Relaxed surfaces of In5Cs3Cl12 (Im-3m)

Miller indices refer to the conventional cell with roughly a = 10.7 Å. A slab's termination, or an adsorbate's site, needn't be the most stable one. Unless it was free, the lattice is the bulk crystal's, which may come from another functional.

A (211) slab (36 Cl, 9 Cs and 15 In atoms), relaxed in r2SCAN+rVV10 with the first 26 atoms held:
60
Lattice="9.2691 0 0 0 15.1364 0 0 0 29.5245" pbc="T T F"
Cl 9.244 0 12.595
Cs 0 3.784 12.577
In 4.635 3.784 12.577
Cl 0.025 7.568 12.56
Cs 0 11.352 12.577
In 4.635 11.352 12.577
Cl 3.09 5.692 13.643
Cl 3.09 9.445 13.643
Cl 3.115 1.876 13.679
Cl 3.115 13.26 13.679
In 1.545 0 14.762
In 6.179 0 14.762
Cl 6.179 3.753 14.762
In 1.545 7.568 14.762
Cs 6.179 7.568 14.762
Cl 6.179 11.383 14.762
Cl 9.244 1.876 15.846
Cl 9.244 13.26 15.846
Cl 0 5.692 15.882
Cl 0 9.445 15.882
Cl 3.115 0 16.929
Cs 3.09 3.784 16.947
In 7.724 3.784 16.947
Cs 3.09 11.352 16.947
In 7.724 11.352 16.947
Cl 3.064 7.568 16.965
In 1.594 11.396 8.171
Cl 6.048 0.155 8.687
Cs 6.506 3.657 8.787
Cl 0.052 5.673 9.51
Cl 0.334 9.444 9.522
Cl 9.2 1.754 9.609
Cl 9.157 13.232 9.574
In 7.342 7.692 9.663
Cl 3.332 3.62 10.475
Cl 3.182 11.605 10.491
In 7.724 15.096 10.458
Cs 3.047 0.044 10.594
In 2.096 7.247 10.582
Cl 6.236 5.517 11.705
Cl 6.242 9.652 11.686
Cl 6.233 13.455 11.848
Cl 6.276 1.808 11.855
Cl 6.082 1.808 17.67
Cl 6.125 13.455 17.676
Cl 6.123 5.517 17.82
Cl 6.117 9.652 17.839
Cs 0.043 0.044 18.93
In 0.994 7.247 18.942
Cl 9.027 3.62 19.05
Cl 9.177 11.605 19.033
In 4.635 15.096 19.067
Cl 3.159 1.754 19.915
In 5.016 7.692 19.861
Cl 3.038 5.673 20.014
Cl 2.756 9.444 20.002
Cl 3.202 13.232 19.95
Cs 5.853 3.657 20.737
Cl 6.311 0.155 20.838
In 1.496 11.396 21.353

A (211) slab (36 Cl, 9 Cs and 15 In atoms), relaxed in r2SCAN+rVV10 with the first 20 atoms held:
60
Lattice="9.2691 0 0 0 15.1364 0 0 0 28.4411" pbc="T T F"
Cl 9.244 0 12.595
Cs 0 3.784 12.577
In 4.635 3.784 12.577
Cl 0.025 7.568 12.56
Cs 0 11.352 12.577
In 4.635 11.352 12.577
Cl 3.09 5.692 13.643
Cl 3.09 9.445 13.643
Cl 3.115 1.876 13.679
Cl 3.115 13.26 13.679
In 1.545 0 14.762
In 6.179 0 14.762
Cl 6.179 3.753 14.762
In 1.545 7.568 14.762
Cs 6.179 7.568 14.762
Cl 6.179 11.383 14.762
Cl 9.244 1.876 15.846
Cl 9.244 13.26 15.846
Cl 0 5.692 15.882
Cl 0 9.445 15.882
In 1.469 3.728 7.713
In 1.469 11.408 7.713
Cl 6.995 7.568 7.97
Cl 6.577 0 8.282
Cs 6.727 3.753 8.493
Cs 6.727 11.384 8.493
Cl 3.49 3.409 9.255
Cl 3.49 11.727 9.255
Cl 0.275 1.831 9.536
Cl 0.275 13.306 9.536
Cl 0.552 5.766 9.628
Cl 0.552 9.371 9.628
In 8.012 7.568 10.18
In 7.931 0 10.356
Cs 3.372 0 10.568
In 2.784 7.568 11.023
Cl 6.601 5.796 11.236
Cl 6.601 9.341 11.236
Cl 6.49 1.784 11.406
Cl 6.49 13.353 11.406
Cl 3.072 7.568 16.705
Cl 3.39 0 16.754
In 7.799 3.765 17.028
In 7.799 11.371 17.028
Cs 3.161 3.9 17.134
Cs 3.161 11.237 17.134
Cl 6.382 1.642 17.791
Cl 6.246 5.472 17.79
Cl 6.246 9.665 17.79
Cl 6.382 13.494 17.791
In 4.664 0 18.878
Cl 0.052 3.584 18.914
Cl 0.052 11.552 18.914
Cs 0.391 0 19.025
In 1.04 7.568 19.257
Cl 3.573 1.81 19.998
Cl 2.989 5.78 19.962
Cl 2.989 9.357 19.962
Cl 3.573 13.327 19.998
In 5.027 7.568 20.243

A (111) slab (48 Cl, 12 Cs and 20 In atoms), relaxed in r2SCAN+rVV10 with the first 36 atoms held:
80
Lattice="15.1364 0 0 7.5682 13.1085 0 0 0 28.7388" pbc="T T F"
In 0 0 12.825
Cl 3.753 0 12.825
Cs 7.568 0 12.825
Cl 11.383 0 12.825
Cl 1.876 3.25 12.825
Cl 5.692 3.286 12.85
Cl 9.445 3.286 12.85
Cl 13.26 3.25 12.825
Cl 7.568 6.536 12.85
Cs 3.784 6.554 12.825
Cs 11.352 6.554 12.825
Cl 15.136 6.572 12.799
Cl 13.26 9.822 12.799
Cl 17.013 9.822 12.799
Cl 5.692 9.858 12.825
Cl 9.445 9.858 12.825
In 3.784 2.185 14.369
In 11.352 2.185 14.369
In 7.568 8.739 14.369
In 15.136 8.739 14.369
Cl 1.876 1.083 15.889
Cl 5.692 1.119 15.914
Cl 9.445 1.119 15.914
Cl 13.26 1.083 15.889
Cl 3.815 4.37 15.914
In 7.568 4.37 15.914
Cl 11.321 4.37 15.914
Cs 15.136 4.37 15.914
Cl 5.692 7.62 15.914
Cl 9.445 7.62 15.914
Cl 13.26 7.656 15.94
Cl 17.013 7.656 15.94
Cl 7.568 10.942 15.889
Cs 11.352 10.924 15.914
Cl 15.136 10.906 15.94
Cs 18.92 10.924 15.914
In 0.078 0.045 8.212
In 11.45 6.611 8.211
Cl 13.15 5.257 9.915
Cl 16.932 5.308 9.899
Cl 9.473 5.469 9.923
Cl 11.128 8.76 9.915
Cl 13.062 12.01 9.899
Cl 20.839 12.031 9.906
Cs 11.222 2.146 10.04
Cs 3.922 2.264 9.997
Cl 7.613 2.26 9.981
Cl 5.764 5.463 9.981
Cs 7.469 8.646 10.04
Cl 18.849 8.816 9.965
Cl 17.059 11.916 9.965
Cl 15.069 2.052 10.079
In 15.884 9.171 10.115
Cl 9.312 12.024 10.079
In 7.548 4.358 11.302
In 15.16 4.394 11.332
In 11.385 10.932 11.332
In 18.965 10.949 11.318
In 7.579 0.065 17.44
In 3.846 6.531 17.44
In 11.321 6.536 17.413
In 22.691 13.1 17.411
In 15.871 9.163 18.468
Cl 7.576 2.182 18.728
Cs 11.246 2.166 18.743
Cs 3.911 2.258 18.712
Cl 5.678 5.47 18.728
Cl 9.468 5.467 18.691
Cs 7.498 8.656 18.743
Cl 15.2 2.191 18.833
Cl 13.178 5.373 18.83
Cl 17.068 5.398 18.799
Cl 11.242 8.726 18.83
Cl 18.818 8.682 18.758
Cl 16.928 11.956 18.758
Cl 9.497 12.068 18.833
Cl 13.209 12.082 18.799
Cl 20.916 12.076 18.794
In 15.125 4.446 20.538
In 11.413 10.876 20.538

A (310) slab (48 Cl, 12 Cs and 20 In atoms), relaxed in r2SCAN+rVV10 with the first 36 atoms held:
80
Lattice="10.7031 0 0 -5.3515 16.923 0 0 0 29.9463" pbc="T T F"
Cl 5.352 6.741 12.442
Cl 0 6.797 12.414
In 2.676 6.769 12.428
In 8.027 6.769 12.428
Cs 0 15.231 12.428
Cs 5.352 15.231 12.428
Cl 2.698 0.867 13.281
Cl 8.005 0.867 13.281
Cl -2.654 9.315 13.253
Cl 2.654 9.315 13.253
Cs 0 3.385 14.12
In 5.352 3.385 14.12
In -2.676 11.846 14.12
Cl 0 11.832 14.092
In 2.676 11.846 14.12
Cl 5.352 11.86 14.148
Cl 2.698 5.902 14.959
Cl 8.005 5.902 14.959
Cl -2.698 14.378 14.987
Cl 2.698 14.378 14.987
In 2.676 0 15.812
Cl 5.352 0.028 15.798
In 8.027 0 15.812
Cs 0 8.462 15.812
Cs 5.352 8.462 15.812
Cl 5.352 16.895 15.826
Cl 2.698 2.545 16.638
Cl 8.005 2.545 16.638
Cl -2.698 11.021 16.665
Cl 2.698 11.021 16.665
Cl 0 5.091 17.532
In 2.676 5.077 17.505
Cl 5.352 5.063 17.477
In 8.027 5.077 17.505
Cs 0 13.538 17.505
In 5.352 13.538 17.505
Cl 0.672 13.69 7.992
Cl 2.805 10.832 8.517
Cl 2.768 2.714 8.565
In -2.502 13.624 8.819
Cl 5.141 13.454 8.854
In 2.731 13.272 9.123
Cs 0.103 4.931 9.525
Cs 5.27 4.968 9.525
Cl 2.63 7.49 9.741
Cl 7.947 7.397 9.965
Cl 2.693 15.632 10.133
Cl -2.535 16.172 10.095
In 8.028 1.535 10.38
In 0.932 9.727 10.473
In 2.726 1.662 10.79
Cs 5.472 10.13 10.878
Cl 0.206 1.665 10.958
Cl 5.231 1.809 11.198
Cl -2.728 12.754 11.433
Cl 2.421 12.521 11.469
Cl 2.69 4.043 11.836
Cl 8.016 4.281 11.776
Cl 2.689 7.524 18.155
Cl 8.096 7.837 18.152
Cl -3.106 15.899 18.48
Cl 2.718 16.535 18.637
Cl 5.489 10.087 18.893
Cs 5.297 1.803 19.015
Cl -0.237 10.302 19.007
Cs 0.102 1.914 19.11
In -2.732 10.306 19.176
In 2.67 10.368 19.541
Cl 3.159 13.183 19.496
Cl -2.97 12.72 19.734
Cl 2.776 4.28 19.871
Cl 8.122 4.774 20.279
In -0.729 7.037 20.288
Cs 5.316 6.911 20.455
Cl -0.344 14.859 20.93
In -2.657 15.477 20.853
In 2.876 15.302 21.132
Cl 2.848 0.905 21.416
Cl -2.716 9.118 21.356
Cl -4.635 14.862 21.988

A (411) slab (60 Cl, 15 Cs and 25 In atoms), relaxed in r2SCAN+rVV10 with the first 40 atoms held:
100
Lattice="15.1364 0 0 -7.5682 16.0546 0 0 0 28.3889" pbc="T T F"
In 3.784 6.243 11.984
In 11.352 6.243 11.984
Cl -3.753 14.271 11.984
In 0 14.271 11.984
Cl 3.753 14.271 11.984
Cs 7.568 14.271 11.984
Cl -1.876 8.005 12.631
Cl 1.876 8.005 12.631
Cl 5.692 8.02 12.589
Cl 9.445 8.02 12.589
Cs 3.784 1.784 13.246
Cl 7.568 1.754 13.235
Cs 11.352 1.784 13.246
In 0 9.811 13.246
In 7.568 9.811 13.246
Cl 0 1.813 13.256
Cl -1.876 11.617 13.861
Cl 1.876 11.617 13.861
Cl 5.692 11.602 13.902
Cl 9.445 11.602 13.902
In 0 5.352 14.507
Cl 3.753 5.352 14.507
Cs 7.568 5.352 14.507
Cl 11.383 5.352 14.507
In -3.784 13.379 14.507
In 3.784 13.379 14.507
Cl -1.876 15.155 15.112
Cl 1.876 15.155 15.112
Cl -5.692 15.141 15.153
Cl 5.692 15.141 15.153
In 0 0.892 15.769
In 7.568 0.892 15.769
Cs -3.784 8.919 15.769
Cl 0 8.89 15.758
Cs 3.784 8.919 15.769
Cl 7.568 8.949 15.779
Cl 1.876 2.698 16.384
Cl 5.692 2.683 16.425
Cl 9.445 2.683 16.425
Cl 13.26 2.698 16.384
In 7.568 11.31 8.043
In 0 11.611 8.151
Cl 0 3.651 8.485
Cl 7.568 3.782 8.54
Cs 3.764 3.465 8.709
Cs 11.372 3.465 8.709
In -3.799 14.922 8.982
In 3.799 14.922 8.982
Cl -5.699 12.919 9.13
Cl 5.699 12.919 9.13
Cl 3.722 6.898 9.435
Cl 11.414 6.898 9.435
Cl -1.722 13.125 9.522
Cl 1.722 13.125 9.522
Cs 0 6.909 9.802
In 7.568 6.606 10.162
Cl 1.841 1.001 10.325
Cl 5.72 1.008 10.298
Cl 9.416 1.008 10.298
Cl 13.296 1.001 10.325
In 7.568 2.573 10.734
Cl 0 10.272 10.653
Cl 7.568 10.33 10.707
In 0 2.608 10.751
Cs -3.795 10.689 10.945
Cs 3.795 10.689 10.945
Cl 5.826 4.378 11.532
Cl 9.311 4.378 11.532
Cl -1.772 4.335 11.571
Cl 1.772 4.335 11.571
In 3.733 4.565 17.017
In 11.403 4.565 17.017
Cl -4.029 12.427 17.014
Cl 4.029 12.427 17.014
Cs 0 12.58 17.169
Cl -1.828 6.151 17.307
Cl 1.828 6.151 17.307
Cl 5.658 6.117 17.467
Cl 9.479 6.117 17.467
In 7.568 13.168 17.938
Cs 3.806 0.001 18.228
Cs 11.33 0.001 18.228
Cl 0 0.146 18.255
Cl 7.568 0.318 18.298
In 7.568 8.287 18.619
In 7.568 3.402 18.7
Cl -2.066 10.141 18.652
Cl 2.066 10.141 18.652
In 0 8.211 18.846
Cs 0 3.708 19.173
Cl 3.699 3.53 19.256
Cl 11.438 3.53 19.256
In -3.821 11.87 19.431
In 3.821 11.87 19.431
Cl 5.327 10.05 19.874
Cl 9.809 10.05 19.874
Cl -5.584 13.581 19.986
Cl 5.584 13.581 19.986
Cl -2.069 13.338 20.136
Cl 2.069 13.338 20.136

A (321) slab (48 Cl, 12 Cs and 20 In atoms), relaxed in r2SCAN+rVV10 with the first 26 atoms held:
80
Lattice="9.2691 0 0 -3.0897 23.1212 0 0 0 27.822" pbc="T T F"
Cs 3.09 1.652 12.481
In 7.724 1.652 12.481
Cl 0 7.411 12.504
In 1.545 13.212 12.481
In 6.179 13.212 12.481
Cl 3.09 19.013 12.457
Cl 3.064 5.364 13.214
Cl -0.025 11.165 13.19
Cl 6.179 16.897 13.19
Cl 3.09 22.698 13.166
Cl 6.205 3.317 13.923
Cs 3.09 9.083 13.911
In 7.724 9.083 13.911
Cl -0.025 14.85 13.899
In 1.545 20.644 13.911
Cs 6.179 20.644 13.911
Cl 0 1.269 14.632
Cl 6.205 7.002 14.632
Cl 3.115 12.803 14.608
Cl 0 18.59 14.656
In 0 4.955 15.341
In 4.635 4.955 15.341
Cl 6.179 10.755 15.318
In -1.545 16.515 15.341
Cs 3.09 16.515 15.341
Cl 0 22.275 15.365
Cl 7.476 11.26 7.72
Cl -1.66 22.774 7.924
In -1.657 13.892 8.04
Cl -0.202 19.374 8.503
Cs -0.065 2.668 8.659
In 4.988 10.605 9.081
Cl 2.869 17.708 9.096
Cl -0.178 6.132 9.227
In -1.521 21.07 9.556
Cl 5.429 13.382 9.68
Cl 2.845 4.106 9.917
Cs 0.248 9.814 9.915
In 2.834 20.324 9.877
In 5.002 16.562 10.271
Cl 5.861 19.801 10.346
Cl 6.303 2.277 10.531
Cl 3.012 7.71 10.544
Cl -0.128 13.598 10.608
In 1.491 5.832 11.05
Cl 0.078 0.232 11.185
Cs 6.06 5.86 11.197
Cs 0.1 17.202 11.241
Cl 2.934 11.531 11.322
Cl 6.276 9.741 11.476
Cl -0.199 21.282 11.607
Cl 2.96 15.198 11.984
Cl -0.022 3.823 12.065
Cl 3.041 2.938 15.745
Cl 6.257 14.31 15.762
Cl 3.092 20.223 15.95
Cl 0.108 8.916 16.213
Cl 3.131 6.623 16.585
Cs 0.111 12.412 16.598
Cl 6.204 17.968 16.579
In 1.517 0.686 16.8
Cs 6.27 0.752 16.756
In 4.814 12.365 16.826
Cl -0.001 15.91 17.24
Cl 6.191 21.898 17.219
Cl 3.299 10.444 17.282
Cl 5.872 4.47 17.427
Cl 0.059 2.427 17.782
Cs 6.226 8.273 17.856
Cl 3.292 14.018 17.914
Cl -0.169 5.943 18.13
In 1.036 20.078 18.051
In 1.391 8.106 18.458
Cl 3.154 0.652 18.626
Cl 6.425 11.908 18.616
Cl 2.89 17.804 18.676
Cs 2.698 4.055 19.04
In 5.136 19.769 19.121
Cl 3.019 21.469 19.33
In 1.62 15.686 19.613

A (221) slab (72 Cl, 18 Cs and 30 In atoms), relaxed in r2SCAN+rVV10 with the first 40 atoms held:
120
Lattice="15.1364 0 0 7.5682 22.7046 0 0 0 26.2425" pbc="T T F"
Cl 1.876 0.646 11.802
Cl 5.692 0.605 11.787
Cl 9.445 0.605 11.787
Cl 13.26 0.646 11.802
In 7.568 6.307 11.78
In 15.136 6.307 11.78
Cl 5.692 12.009 11.772
Cl 9.445 12.009 11.772
Cl 13.26 11.967 11.758
Cl 17.013 11.967 11.758
In 11.352 17.659 11.78
In 18.92 17.659 11.78
Cl 15.136 8.84 12.642
Cs 3.784 8.83 12.672
Cl 7.568 8.819 12.701
Cs 11.352 8.83 12.672
Cs 7.568 20.182 12.672
Cl 11.383 20.182 12.672
In 15.136 20.182 12.672
Cl 18.889 20.182 12.672
Cl 5.692 17.013 13.542
Cl 9.445 17.013 13.542
In 3.784 0 13.564
In 11.352 0 13.564
Cl 5.692 5.692 13.586
Cl 9.445 5.692 13.586
Cl 13.26 5.65 13.571
Cl 17.013 5.65 13.571
In 7.568 11.352 13.564
In 15.136 11.352 13.564
Cl 13.26 17.054 13.556
Cl 17.013 17.054 13.556
Cl 7.568 13.885 14.426
Cl 3.753 2.523 14.455
Cs 7.568 2.523 14.455
Cl 11.383 2.523 14.455
In 15.136 2.523 14.455
Cs 11.352 13.875 14.455
Cl 15.136 13.865 14.485
Cs 18.92 13.875 14.455
In 3.61 7.623 8.079
In 11.526 7.623 8.079
In 7.568 18.911 8.122
In 15.136 18.995 8.1
Cl 5.655 1.723 8.441
Cl 9.481 1.723 8.441
Cl 1.911 1.919 8.525
Cl 13.225 1.919 8.525
Cl 13.335 13.193 8.469
Cl 16.938 13.193 8.469
Cl 5.753 13.261 8.516
Cl 9.384 13.261 8.516
Cs 7.568 10.078 9.333
Cl 3.823 10.253 9.332
Cl 11.313 10.253 9.332
In 15.136 11.018 9.314
Cl 7.568 21.579 9.336
Cs 11.312 21.598 9.323
Cs 18.961 21.598 9.323
Cl 15.136 21.456 9.55
In 7.568 1.285 9.862
In 15.136 1.37 9.916
Cl 5.522 7.08 9.899
Cl 9.615 7.08 9.899
In 11.362 12.709 9.89
In 18.91 12.709 9.89
Cl 9.49 18.478 10.002
Cl 20.783 18.478 10.002
Cl 13.348 18.395 10.08
Cl 16.925 18.395 10.08
Cl 13.224 6.861 10.167
Cl 17.049 6.861 10.167
In 7.568 14.479 10.549
Cs 3.828 3.742 10.865
Cs 11.308 3.742 10.865
Cs 15.136 15.275 10.89
Cl 7.568 3.514 11.036
Cl 11.417 14.972 11.045
Cl 18.855 14.972 11.045
Cl 15.136 3.695 11.186
Cl 5.722 10.84 15.228
Cl 9.415 10.84 15.228
Cl 13.295 10.771 15.256
Cl 16.978 10.771 15.256
In 7.568 16.515 15.308
In 15.136 16.605 15.293
Cl 9.547 22.027 15.346
Cl 20.726 22.027 15.346
In 3.784 5.181 15.354
In 11.352 5.181 15.354
Cl 13.174 22.125 15.367
Cl 17.098 22.125 15.367
Cl 15.136 19.01 15.814
In 7.568 6.753 15.926
Cl 3.751 7.573 15.917
Cl 11.386 7.573 15.917
Cl 7.568 18.935 15.919
Cs 15.136 7.449 16.025
Cs 11.288 18.802 15.981
Cs 18.985 18.802 15.981
Cl 5.697 4.551 16.842
Cl 9.44 4.551 16.842
Cl 5.739 15.886 16.837
Cl 9.397 15.886 16.837
Cl 1.985 4.502 16.877
Cl 13.151 4.502 16.877
Cl 13.375 15.811 16.876
Cl 16.898 15.811 16.876
Cl 15.136 1.661 17.316
In 15.136 13.531 17.435
In 7.568 21.741 17.411
In 3.719 10.41 17.529
In 11.418 10.41 17.529
In 15.136 21.72 17.518
Cs 3.818 1.67 17.69
Cs 11.318 1.67 17.69
Cs 7.568 13.018 17.691
Cl 11.242 12.956 17.799
Cl 19.031 12.956 17.799
Cl 7.568 1.58 17.86

A (110) slab (24 Cl, 6 Cs and 10 In atoms), relaxed in r2SCAN+rVV10 with the first 14 atoms held:
40
Lattice="9.2691 0 0 -3.0897 8.739 0 0 0 31.5164" pbc="T T F"
Cl 3.09 1.119 13.851
Cl 0.025 3.286 13.851
Cl 6.154 5.453 13.851
Cl 3.09 7.62 13.851
Cl 3.09 4.37 15.727
Cl 0 0 15.789
In 1.545 2.185 15.758
Cs 6.179 2.185 15.758
Cs 0 6.554 15.758
In 4.635 6.554 15.758
Cl 3.064 1.083 17.666
Cl 0 3.25 17.666
Cl 6.179 5.489 17.666
Cl 3.115 7.656 17.666
In 4.635 6.555 8.087
Cl 3.182 4.396 8.457
Cs 5.981 2.368 8.694
Cl 3.281 7.937 10.046
Cl 3.061 1.194 10.213
Cl -0.146 3.225 10.283
Cl 6.197 5.47 10.289
In 2.678 3.961 11.243
In 1.502 8.699 11.923
In 7.72 4.377 12.009
Cl -0.102 6.455 12.131
Cs -3.07 8.724 12.086
Cl 6.235 2.303 12.169
Cl 0.055 6.673 19.347
Cl 6.077 2.085 19.385
Cs 3.109 4.355 19.43
In 4.63 0.008 19.508
In 7.681 4.33 19.593
In 5.768 8.33 20.273
Cl 3.108 1.1 21.227
Cl 2.944 7.594 21.233
Cl 6.151 5.563 21.303
Cl 0.191 3.568 21.471
Cs -0.199 6.737 22.822
Cl 0.093 0.026 23.059
In 1.546 2.185 23.429
